Relaxed structures: amorphous SiO2/HfO2 with an oxide layer of 50% B and 50% Ge

Each slab has the added oxide between SiO2 below and HfO2 above. Learned potentials melted, quenched and relaxed it. DFT then relaxed only its middle, for up to 12 steps.

A slab (B4Ge4Hf24O110Si24), relaxed in r2SCAN:
166
Lattice="10.5 0 0 0 10.5 0 0 0 29" pbc="T T F"
O 7.251 0.693 5.42
O 4.544 0.043 5.504
O 0.292 7.362 5.451
O 9.718 9.804 5.536
O 3.735 7.748 5.645
O 1.915 9.595 5.575
O 5.562 2.706 5.894
O 0.119 4.393 5.868
Si 0.486 8.895 6.02
Si 3.477 9.357 6.026
Si 5.759 1.071 6.057
Si 8.717 0.44 6.152
O 9.642 1.796 6.15
O 4.323 5.068 6.15
Si 0.344 5.976 6.347
Si 3.5 6.407 6.607
Si 5.507 4.121 6.766
O 1.92 6.02 6.825
Si 10.071 3.192 6.863
O 6.832 5.11 6.897
O 9.479 6.137 7.277
O 8.721 3.647 7.627
O 8.28 10.356 7.623
O 5.866 0.78 7.653
O 0.529 8.757 7.654
O 3.595 9.379 7.654
Si 8.234 5.179 7.764
O 4.152 6.838 8.034
O 6.113 8.684 8.04
O 0.654 3.058 8.079
O 5.189 3.599 8.274
Si 6.819 10.139 8.306
Si 4.563 8.34 8.458
O 0.574 0.648 8.65
O 2.977 2.164 8.902
Si 1.395 2.02 9.043
Si 0.458 9.596 9.027
O 7.895 5.558 9.307
Si 4.349 2.945 9.518
O 9.647 9.06 9.814
O 6.91 10.161 9.941
O 4.247 8.535 10
O 3.791 4.41 10.164
O 1.603 9.476 10.211
O 5.138 2.102 10.547
O 0.986 2.334 10.591
Si 8.644 5.406 10.723
O 9.514 4.06 10.761
O 9.626 6.653 10.972
Si 9.495 8.24 11.197
Si 10.233 2.804 11.451
Si 4.223 8.17 11.549
Si 6.868 9.676 11.481
O 9.162 1.583 11.64
Si 3.956 4.96 11.637
O 4.109 6.576 11.751
O 8.052 8.599 11.788
Si 1.539 9.458 11.824
O 7.579 5.382 11.957
B 7.869 1.623 12.092
O 5.56 8.919 12.098
O 0.197 8.622 12.24
O 2.925 8.796 12.32
O 7.181 0.483 12.41
O 7.307 2.8 12.422
O 2.658 4.393 12.434
O 5.192 4.399 12.51
O 1.335 0.376 12.645
Si 6.739 4.241 12.714
O 0.316 3.257 12.927
Si 1.762 3.699 13.512
Si 1.467 0.849 14.179
O 2.29 2.293 14.293
O 6.977 4.337 14.376
O 1.663 4.866 14.654
O 8.573 9.888 14.671
O 8.209 1.84 14.818
B 7.813 0.508 14.863
O 2.353 10.179 14.907
O 8.79 6.995 14.964
O 0.182 1.143 15.115
O 4.453 5.965 15.166
O 4.447 3.457 15.255
Ge 9.391 8.549 15.439
O 6.565 0.456 15.48
B 1.958 9.011 15.47
O 0.618 8.635 15.567
Hf 6.285 2.666 15.7
O 9.675 4.41 15.688
Hf 7.917 5.427 15.792
B 4.493 4.757 15.939
O 5.923 8.308 15.985
Ge 4.438 7.39 16.145
O 2.883 8.184 16.058
Ge 0.852 4.843 16.159
Hf 9.62 2.297 16.302
Hf 3.027 2.543 16.798
O 5.792 4.725 16.761
O 1.027 3.219 16.866
O 7.788 3.405 16.864
O 5.015 1.718 17.034
O 3.425 4.65 16.966
O 8.638 8.611 17.076
Hf 6.775 9.646 17.125
O 1.011 6.152 17.235
O 8.557 0.767 17.339
O 2.045 0.826 17.465
O 8.295 5.945 17.729
O 4.663 6.938 17.869
O 5.077 9.896 18.233
O 3.612 2.963 18.746
Hf 4.688 4.771 18.707
O 0.192 8.438 18.815
O 9.248 2.836 18.88
Hf 7.847 4.288 18.936
Hf 8.793 7.576 18.874
Hf 4.966 1.456 19.021
Hf 1.433 6.803 19.036
O 6.942 8.409 18.967
Hf 1.574 10.147 18.965
Ge 8.667 1.195 19.061
O 6.168 3.232 19.095
O 2.781 8.448 19.118
Hf 4.857 8.268 19.36
O 6.982 0.744 19.5
O 10.171 0.446 19.592
O 6.499 5.73 19.627
O 3.165 5.817 19.629
O 10.074 6.059 19.629
O 3.255 0.531 19.717
O 1.419 4.392 21.233
O 4.919 4.39 21.231
O 8.416 4.392 21.234
O 1.42 9.642 21.23
O 4.917 9.639 21.232
O 8.416 9.642 21.229
O 1.419 1.669 21.426
O 4.918 1.666 21.427
O 8.417 1.668 21.425
O 1.417 6.917 21.424
O 4.918 6.914 21.426
O 8.417 6.917 21.425
Hf 3.167 0.551 21.717
Hf 6.667 0.551 21.716
Hf 10.168 0.554 21.713
Hf 3.166 5.801 21.715
Hf 6.667 5.801 21.717
Hf 10.167 5.802 21.717
Hf 1.419 3.137 22.817
Hf 4.919 3.136 22.815
Hf 8.418 3.137 22.817
Hf 1.419 8.387 22.813
Hf 4.918 8.385 22.815
Hf 8.418 8.387 22.813
O 3.168 1.987 23.244
O 6.668 1.987 23.242
O 10.168 1.989 23.241
O 3.168 4.428 23.188
O 6.665 4.428 23.189
O 10.167 4.43 23.19
O 3.167 7.237 23.239
O 6.668 7.237 23.242
O 10.168 7.24 23.241
O 3.167 9.678 23.189
O 6.668 9.678 23.188
O 10.167 9.68 23.183

A slab (B4Ge4Hf24O110Si24), relaxed in r2SCAN:
166
Lattice="10.5 0 0 0 10.5 0 0 0 29" pbc="T T F"
O 6.674 5.241 5.325
O 9.338 4.465 5.465
O 5.724 2.921 5.569
O 8.583 6.984 5.554
O 5.652 0.36 5.698
O 0.932 2.723 5.841
O 3.814 4.537 5.78
O 0.122 8.522 5.796
O 7.84 9.416 5.793
O 5.369 8.294 5.945
O 1.144 0.239 6.039
Si 5.435 4.437 6.023
Si 8.158 5.497 5.954
O 3.397 1.702 6.132
O 3.029 6.829 6.161
Si 9.041 8.372 6.21
Si 5.002 1.686 6.315
Si 0.051 3.935 6.419
Si 6.322 9.556 6.359
Si 1.845 1.586 6.542
O 1.177 5.092 6.641
Si 1.333 9.261 6.643
Si 2.759 5.348 6.742
O 2.973 9.179 6.686
Si 4.019 7.942 6.777
O 5.596 4.886 7.586
O 8.157 5.403 7.582
O 9.838 3.473 7.814
O 8.956 8.503 7.832
O 5.412 1.902 7.86
O 6.14 9.698 7.976
O 1.737 1.59 8.161
O 4.577 7.365 8.213
O 0.969 8.95 8.2
O 3.217 5.222 8.325
Si 8.679 4.283 8.632
Si 4.744 5.787 8.639
Si 9.995 9.21 8.845
O 9.903 0.354 8.894
O 7.448 3.324 9.09
Si 6.163 2.356 9.215
Si 0.794 1.079 9.397
Si 6.095 9.996 9.541
O 6.656 0.972 9.888
O 9.363 4.904 9.975
O 5.003 3.069 10.085
O 5.347 5.843 10.143
O 4.581 9.823 10.101
O 9.61 8.499 10.223
O 6.99 8.912 10.308
O 0.574 2.342 10.388
O 1.43 10.402 10.366
Si 8.206 8.186 11.008
O 7.832 6.601 11.092
Si 4.194 3.329 11.443
Si 9.048 5.564 11.432
O 3.532 4.833 11.464
O 4.139 7.669 11.535
O 2.932 2.352 11.616
Si 4.55 6.12 11.559
Si 4.323 9.283 11.607
Si 1.318 2.382 11.841
Si 1.481 10.129 11.983
O 10.165 6.528 12.15
O 3.033 9.888 12.325
O 8.717 4.42 12.547
O 8.57 8.634 12.517
O 5.566 9.917 12.469
O 0.973 1.014 12.644
O 5.343 3.062 12.622
O 0.706 8.88 12.588
O 0.864 3.644 12.702
Si 9.976 7.937 13.006
O 5.005 5.858 13.133
Ge 9.918 3.835 13.7
B 3.929 5.569 13.963
Ge 5.439 10.362 14.139
Ge 4.977 3.01 14.319
O 3.655 4.19 14.394
O 4.296 1.332 14.482
O 3 6.37 14.456
O 9.491 2.465 14.612
O 9.829 7.711 14.575
O 6.864 0.654 14.771
O 0.124 4.997 14.831
O 4.828 8.949 14.887
O 7.785 5.527 15.423
O 5.974 3.858 15.626
O 1.117 0.761 15.678
Hf 2.019 5.108 15.743
B 6.519 5.416 15.757
B 7.336 0.291 16.039
Hf 9.545 6.431 15.993
O 5.6 6.262 16.222
Hf 2.859 1.213 16.289
Hf 10.167 1.994 16.452
O 1.681 3.13 16.572
O 6.983 9.623 16.626
O 8.145 1.17 16.719
O 1.034 6.573 16.708
Hf 5.21 8.631 16.814
O 4.442 2.545 16.889
B 5.384 3.486 16.976
O 4.166 10.303 17.119
O 9.588 3.799 17.264
O 3.24 5.016 17.331
O 8.843 7.458 17.457
O 3.683 7.562 17.689
O 5.822 4.21 18.006
O 10.119 0.643 18.138
O 2.329 1.162 18.204
Hf 4.831 5.951 18.385
O 6.253 7.501 18.522
Hf 1.853 7.069 18.576
Hf 2.241 3.596 18.695
O 6.187 0.671 18.768
Hf 8.117 0.653 18.819
O 0.894 8.744 18.934
O 0.914 5.253 18.972
Ge 7.999 7.561 18.979
Hf 4.296 0.733 19.163
Hf 9.667 4.122 19.218
Hf 1.065 0.138 19.433
O 0.668 2.709 19.403
O 8.487 5.96 19.631
O 8.324 9.22 19.597
O 8.479 2.435 19.66
O 3.6 2.548 19.736
O 3.312 5.891 19.667
O 3.122 9.742 19.742
O 4.703 0.647 21.342
O 9.954 0.656 21.346
O 4.697 4.151 21.337
O 9.948 4.165 21.343
O 4.704 7.646 21.345
O 9.956 7.67 21.354
O 2.173 0.654 21.539
O 7.423 0.654 21.542
O 2.168 4.154 21.53
O 7.42 4.16 21.537
O 2.174 7.656 21.542
O 7.426 7.659 21.549
Hf 3.284 2.404 21.819
Hf 8.533 2.409 21.823
Hf 3.288 5.903 21.82
Hf 8.538 5.909 21.833
Hf 3.289 9.404 21.825
Hf 8.542 9.409 21.837
Hf 0.7 0.657 22.931
Hf 5.949 0.652 22.93
Hf 0.7 4.157 22.927
Hf 5.946 4.153 22.925
Hf 0.706 7.659 22.937
Hf 5.951 7.651 22.933
O 1.843 2.408 23.349
O 4.649 2.404 23.296
O 7.091 2.405 23.348
O 9.9 2.416 23.297
O 1.85 5.903 23.348
O 4.653 5.896 23.299
O 9.907 5.913 23.307
O 4.654 9.4 23.303
O 9.905 9.417 23.318
O 7.096 5.902 23.358
O 1.849 9.409 23.354
O 7.096 9.405 23.36

A slab (B4Ge4Hf24O110Si24), relaxed in r2SCAN:
166
Lattice="10.5 0 0 0 10.5 0 0 0 29" pbc="T T F"
O 9.456 5.36 5.265
O 6.75 5.894 5.287
O 4.896 7.964 5.261
O 4.37 0.25 5.561
O 1.628 4.806 5.647
O 0.571 7.324 5.561
O 4.18 5.397 5.719
O 2.514 9.02 5.663
Si 5.356 6.507 5.88
O 6.089 2.103 6.028
O 3.513 2.834 6.006
Si 0.357 5.767 6
Si 4.083 9.208 5.985
O 0.042 10.028 6.015
Si 8.049 5.33 6.092
Si 1.043 8.726 6.222
Si 3.06 4.377 6.32
Si 4.574 1.642 6.379
O 7.927 3.803 6.6
O 8.487 1.21 6.797
Si 7.349 2.369 7.009
Si 9.803 0.37 7.219
O 8.207 6.273 7.412
O 5.62 6.753 7.463
O 0.142 5.611 7.621
O 4.476 9.098 7.566
O 1.114 8.47 7.814
O 0.369 1.413 7.924
O 2.906 4.525 7.943
O 4.504 1.344 7.984
O 9.441 9.755 8.348
Si 4.758 7.742 8.4
O 6.78 2.412 8.545
Si 9.351 6.058 8.526
O 3.315 7.041 8.566
Si 0.017 8.71 8.972
Si 5.581 1.584 9.14
Si 2.871 5.559 9.183
O 9.68 7.395 9.337
O 9.306 2.714 9.426
Si 0.234 1.978 9.463
O 6.206 0.18 9.593
O 8.559 5.114 9.589
O 5.336 8.197 9.848
O 1.365 3.037 9.984
O 1.463 5.612 10.031
O 5.085 2.56 10.281
O 3.798 4.82 10.312
O 0.909 9.095 10.275
Si 8.794 3.81 10.496
Si 5.717 9.565 10.643
O 0.108 0.927 10.68
Si 1.081 4.324 10.978
Si 4.371 3.622 11.244
O 7.651 3.164 11.423
O 4.484 10.32 11.426
O 10.039 4.241 11.455
Si 0.393 10.056 11.469
O 6.957 9.257 11.614
O 3.549 2.444 12.097
O 9.59 9.304 12.059
O 5.355 4.436 12.235
O 1.844 4.353 12.405
Si 4.408 1.091 12.466
O 8.317 0.892 12.631
Si 8.143 9.782 12.589
Si 7.387 2.208 12.716
O 1.407 10.379 12.69
O 5.894 1.599 12.806
Ge 5.367 5.48 13.636
O 7.264 5.72 13.646
O 5.142 7.214 13.642
O 3.723 0.466 13.792
O 7.8 9.127 14.016
Si 2.329 10.191 14.004
O 7.698 3.008 14.066
O 2.519 8.626 14.247
Hf 1.975 4.586 14.321
O 1.607 6.465 14.31
O 3.922 4.549 14.424
Hf 6.816 7.61 14.734
B 2.119 7.551 14.943
Hf 7.799 4.563 15.208
O 9.903 4.431 15.285
O 1.709 0.315 15.385
O 5.864 5.485 15.516
O 1.134 2.957 15.595
O 8.443 6.664 15.764
B 10.451 3.516 16.087
O 3.62 2.485 16.289
O 2.211 7.53 16.324
Ge 2.142 1.654 16.393
O 6.285 8.248 16.517
Hf 4.588 4.306 16.624
O 2.631 5.18 16.607
O 6.639 3.466 16.654
B 2.073 6.356 16.993
B 8.821 6.988 17.019
O 9.939 3.226 17.312
O 9.785 7.91 17.328
O 1.26 1.204 17.924
O 5.337 0.816 18.045
O 5.064 5.914 18.022
O 1.241 6.335 18.119
O 8.147 6.367 18.078
O 8.327 1.319 18.246
Hf 6.577 2.31 18.284
Hf 6.076 7.691 18.336
O 4.699 3.456 18.585
Ge 0.206 2.654 18.812
Ge 0.246 7.905 18.814
O 4.529 8.616 19.048
O 1.797 8.734 18.972
O 1.796 3.419 19.085
O 7.031 9.212 19.372
O 7.003 3.919 19.617
Hf 1.478 0.01 19.673
Hf 8.395 0.057 19.708
O 10.041 9.362 19.66
Hf 5.062 10.369 19.687
O 9.982 4.061 19.757
Hf 5.075 4.972 19.759
Hf 1.445 5.174 19.793
Hf 8.377 5.289 19.769
O 10.357 1.39 20.112
O 10.275 6.637 20.129
O 3.239 0.774 20.208
O 3.248 5.893 20.232
O 6.631 6.443 20.231
O 6.683 1.209 20.303
O 1.466 0.006 21.886
O 4.976 0.006 21.888
O 8.467 0.004 21.891
O 1.466 5.256 21.887
O 4.973 5.257 21.889
O 8.467 5.253 21.89
O 1.465 2.529 22.079
O 4.968 2.531 22.081
O 8.465 2.529 22.087
O 1.468 7.78 22.078
O 4.97 7.781 22.082
O 8.468 7.779 22.084
Hf 3.218 1.417 22.37
Hf 6.717 1.413 22.375
Hf 10.215 1.414 22.373
Hf 3.218 6.667 22.37
Hf 6.719 6.664 22.374
Hf 10.217 6.665 22.372
Hf 1.467 4 23.468
Hf 4.968 4 23.471
Hf 8.466 4 23.474
Hf 8.47 9.249 23.473
Hf 1.469 9.25 23.469
Hf 4.971 9.25 23.471
O 3.219 0.043 23.839
O 6.718 0.04 23.849
O 10.218 0.042 23.846
O 3.216 5.293 23.84
O 6.717 5.29 23.847
O 10.216 5.292 23.845
O 6.714 2.85 23.901
O 3.215 2.853 23.894
O 10.218 2.852 23.898
O 3.218 8.103 23.896
O 6.719 8.099 23.9
O 10.221 8.102 23.896

A slab (B4Ge4Hf24O110Si24), relaxed in r2SCAN:
166
Lattice="10.5 0 0 0 10.5 0 0 0 29" pbc="T T F"
O 3.771 7.743 5.316
O 9.585 5.311 5.42
O 9.465 2.635 5.543
O 9.933 0.17 5.595
O 1.26 6.575 5.593
O 5.697 9.625 5.597
O 1.648 9.165 5.694
O 7.476 1.032 5.957
Si 2.315 7.725 6.013
O 9.752 8.157 5.973
O 6.062 6.858 6.088
Si 5.131 8.196 6.103
Si 10.224 6.617 6.158
Si 9.016 1.282 6.311
O 4.958 1.707 6.294
Si 9.757 3.975 6.348
Si 0.182 9.459 6.31
Si 6.038 0.501 6.42
O 5.662 4.224 6.662
O 0.708 3.971 7.065
Si 4.71 3.021 7.232
O 3.136 3.356 7.26
Si 5.891 5.716 7.262
O 8.655 4.036 7.537
O 2.402 7.455 7.623
O 9.818 6.382 7.73
O 4.741 8.423 7.674
O 9.345 1.273 7.931
O 0.458 9.829 7.886
O 6.136 0.165 7.98
Si 1.774 3.389 8.13
O 4.539 5.926 8.153
O 7.151 5.95 8.251
Si 8.667 5.42 8.371
Si 3.788 7.325 8.43
O 1.317 1.88 8.561
Si 0.189 0.711 8.72
O 5.104 2.772 8.776
O 2.525 3.964 9.489
Si 6.293 10.298 9.541
Si 4.032 3.384 9.934
O 9.01 5.124 9.903
O 3.515 7.566 10.002
O 6.865 8.82 10.039
O 4.764 10.421 10.095
O 10.207 0.64 10.235
O 7.388 0.838 10.168
O 4.789 4.516 10.762
Si 8.771 0.673 11.022
O 3.82 2.22 10.999
Si 3.919 0.655 11.25
O 2.341 0.199 11.421
Si 8.583 5.439 11.427
Si 7.693 8.501 11.437
O 8.439 7.063 11.52
Si 3.743 7.279 11.578
O 8.777 9.675 11.623
O 7.141 4.838 11.848
O 5.251 6.73 11.81
O 8.807 1.927 12.033
Si 5.571 5.149 12.002
O 2.692 6.157 12.151
O 9.705 4.668 12.327
O 3.53 8.556 12.527
O 4.703 0.371 12.647
O 1.02 2.327 12.743
O 6.705 8.734 12.695
Ge 1.499 0.645 12.91
Ge 9.89 2.994 12.908
O 5.056 4.722 13.494
Si 3.958 9.746 13.557
O 0.128 10.265 13.551
Si 2.17 6.104 13.678
O 0.779 7.012 13.899
O 2.662 0.041 14.146
O 1.457 4.718 14.334
Ge 6.403 8.303 14.318
O 9.366 3.068 14.536
O 6.552 6.601 14.568
O 4.904 9.121 14.713
O 3.259 6.516 14.804
Si 5.823 5.171 14.872
B 0.102 10.259 14.931
O 6.887 4.032 15.18
Ge 0.339 5.856 15.164
O 7.573 9.019 15.391
O 10.481 0.925 15.626
O 0.111 9.081 15.628
O 9.333 5.544 15.953
Hf 8.489 3.609 16.184
O 5.115 5.392 16.345
B 0.574 1.892 16.384
O 1.913 2.005 16.52
O 1.123 6.328 16.712
B 7.601 8.926 16.736
Hf 3.192 6.192 16.82
B 0.698 8.951 16.852
O 10.274 2.807 17.081
O 1.909 9.43 17.223
O 7.629 7.714 17.464
O 7.608 10.036 17.524
O 7.426 2.429 17.591
O 4.512 10.104 17.674
O 4.425 2.118 17.836
O 4.446 7.399 17.758
Hf 2.791 0.782 17.852
O 10.479 8.342 17.875
O 8.032 5.039 17.991
Hf 6.168 6.282 18.096
Hf 9.81 6.29 18.07
Hf 6.047 0.835 18.18
O 3.19 4.771 18.171
O 0.813 0.834 18.62
O 0.17 4.824 18.906
Hf 0.55 2.869 19.102
Hf 4.176 3.491 19.261
Hf 7.588 3.472 19.334
O 5.859 4.718 19.279
Hf 4.2 8.783 19.339
Hf 7.919 8.92 19.44
Hf 0.898 9.437 19.487
O 2.481 2.448 19.708
O 6.038 7.419 19.746
O 2.434 7.75 19.746
O 6.111 10.005 19.66
O 2.826 10.264 19.663
O 6.029 2.197 19.797
O 9.277 2.417 19.817
O 9.145 7.187 19.751
O 9.465 9.928 19.873
O 0.692 3.382 21.448
O 4.197 3.381 21.442
O 7.696 3.382 21.445
O 0.697 8.633 21.458
O 4.199 8.634 21.458
O 7.7 8.636 21.459
O 0.696 0.855 21.645
O 4.196 0.854 21.645
O 0.698 6.107 21.646
O 4.198 6.107 21.641
O 7.697 6.109 21.647
O 7.696 0.855 21.652
Hf 2.446 1.971 21.928
Hf 5.946 1.97 21.93
Hf 9.445 1.973 21.934
Hf 2.448 7.224 21.939
Hf 5.947 7.225 21.938
Hf 9.448 7.225 21.94
Hf 0.696 4.635 23.032
Hf 4.196 4.634 23.027
Hf 7.695 4.634 23.03
Hf 0.696 9.889 23.041
Hf 4.196 9.888 23.042
Hf 7.696 9.887 23.045
O 2.447 3.342 23.397
O 5.945 3.34 23.399
O 9.443 3.342 23.405
O 2.446 8.595 23.412
O 5.948 8.592 23.414
O 9.449 8.594 23.415
O 2.446 0.538 23.463
O 5.943 0.535 23.466
O 9.447 0.537 23.466
O 2.448 5.783 23.46
O 5.944 5.781 23.459
O 9.446 5.782 23.46

A slab (B4Ge4Hf24O110Si24), relaxed in r2SCAN:
166
Lattice="10.5 0 0 0 10.5 0 0 0 29" pbc="T T F"
O 0.125 0.099 5.277
O 0.422 7.996 5.334
O 2.744 9.601 5.484
O 8.546 9.056 5.58
O 8.246 1.367 5.701
Si 1.164 9.407 5.742
O 8.871 6.288 5.844
O 7.656 3.997 5.885
Si 9.131 0.048 5.983
Si 9.46 7.758 6.064
O 4.395 0.877 6.433
O 6.388 6.367 6.421
O 4.925 8.612 6.498
Si 7.702 5.45 6.62
Si 7.792 2.586 6.691
Si 3.871 9.848 6.668
O 3.899 6.18 7.141
O 3.931 3.467 7.245
Si 5.206 7.167 7.181
O 6.352 2.299 7.344
O 1.158 9.436 7.354
Si 4.771 2.083 7.477
O 9.299 10.493 7.613
O 9.624 7.905 7.7
O 8.867 2.793 7.902
Si 3.706 4.853 8.076
O 7.91 5.144 8.225
Si 10.282 9.322 8.16
O 3.472 9.816 8.256
O 1.735 1.44 8.741
O 5.641 7.363 8.746
O 2.251 5.004 8.775
O 4.45 1.598 8.99
Si 8.786 3.986 9.013
Si 3.143 0.64 9.173
O 4.844 4.984 9.291
O 10.22 4.554 9.381
O 10.364 9.34 9.762
Si 1.211 4.699 9.955
Si 5.599 6.285 9.957
Si 1.37 1.688 10.346
O 7.981 3.38 10.256
O 1.541 3.273 10.71
O 7.019 6.018 10.735
O 2.658 0.689 10.759
O 10.43 1.156 10.866
O 1.245 6.029 10.852
O 8.106 10.106 10.975
Si 9.741 10.171 11.011
O 4.756 6.938 11.171
O 5.363 9.517 11.217
O 6.402 1.506 11.324
Si 7.299 2.811 11.602
O 2.725 8.249 11.603
Si 6.66 10.446 11.669
Si 4.35 8.347 11.846
Si 1.859 6.927 12.05
O 6.381 4.006 12.234
Si 7.141 5.454 12.266
O 10.238 9.522 12.388
O 8.516 2.524 12.662
O 8.66 5.119 12.767
O 2.7 5.856 12.936
O 0.605 7.387 12.955
B 10.185 8.371 13.141
O 6.569 6.534 13.31
O 6.769 10.338 13.291
Si 9.208 3.749 13.49
O 0.318 3.82 13.473
O 4.488 8.515 13.467
O 3.192 2.763 13.635
Hf 2.086 4.38 14.024
O 9.271 8.245 14.123
O 1.783 0.559 14.306
Hf 5.654 9.534 14.624
B 6.426 6.715 14.657
Si 2.933 1.653 14.752
O 8.751 3.555 15.039
O 4.209 0.718 15.203
O 6.831 7.976 15.185
O 9.665 0.729 15.451
O 5.891 5.828 15.495
Ge 0.712 10.466 15.516
O 1.836 5.398 15.697
O 0.611 8.78 15.927
O 2.345 2.518 16.013
O 8.715 5.924 16.003
Hf 9.054 7.888 16.038
Si 8.735 4.364 16.427
B 8.752 0.558 16.482
B 4.902 0.876 16.548
O 5.72 2.021 16.499
O 5.599 10.095 16.61
O 8.317 9.78 16.801
O 1.353 0.307 17.192
O 8.428 1.677 17.175
Ge 2.532 5.52 17.242
O 7.319 4.056 17.321
O 4.237 5.03 17.42
O 9.876 4.109 17.526
Hf 6.181 5.942 17.487
O 3.916 0.96 17.728
O 5.194 7.708 17.726
Ge 6.843 2.29 17.831
O 2.499 7.208 17.805
O 7.689 7.376 17.839
O 10.191 7.681 17.83
Hf 2.109 2.073 17.986
Hf 1.216 8.91 18.096
Hf 6.655 9.168 18.218
O 2.128 4.104 18.291
O 6.62 0.679 18.734
O 5.645 2.834 19.155
O 10.345 9.952 19.235
O 0.471 2.177 19.352
Hf 4.137 4.272 19.436
O 5.476 5.791 19.45
Hf 4.006 7.546 19.375
Hf 9.943 4.245 19.514
Hf 9.093 7.271 19.457
Hf 4.796 0.854 19.577
O 5.142 9.346 19.626
O 0.211 5.958 19.711
O 2.52 9.024 19.706
Ge 9.722 0.972 19.758
O 3.155 2.229 19.832
O 8.228 5.511 19.831
O 8.445 2.2 19.879
O 7.932 8.987 19.898
O 2.981 5.834 20.002
O 4.062 0.495 21.536
O 9.315 0.497 21.548
O 4.062 4.002 21.541
O 9.314 3.999 21.549
O 4.062 7.495 21.538
O 9.315 7.494 21.548
O 1.535 0.495 21.734
O 6.787 0.496 21.738
O 1.533 3.999 21.729
O 6.788 3.997 21.738
O 1.532 7.493 21.734
O 6.786 7.497 21.741
Hf 2.651 2.248 22.016
Hf 7.904 2.246 22.029
Hf 2.653 5.747 22.021
Hf 7.904 5.748 22.032
Hf 2.65 9.244 22.018
Hf 7.902 9.247 22.03
Hf 0.07 0.495 23.129
Hf 5.313 0.495 23.123
Hf 0.07 3.996 23.13
Hf 5.316 3.997 23.126
Hf 0.068 7.494 23.132
Hf 5.312 7.496 23.127
O 1.217 2.249 23.545
O 4.02 2.247 23.49
O 6.461 2.246 23.55
O 9.274 2.246 23.503
O 4.018 5.755 23.499
O 9.272 5.752 23.509
O 4.019 9.248 23.491
O 9.275 9.248 23.502
O 1.216 5.742 23.552
O 6.46 5.745 23.554
O 1.218 9.243 23.551
O 6.461 9.247 23.554
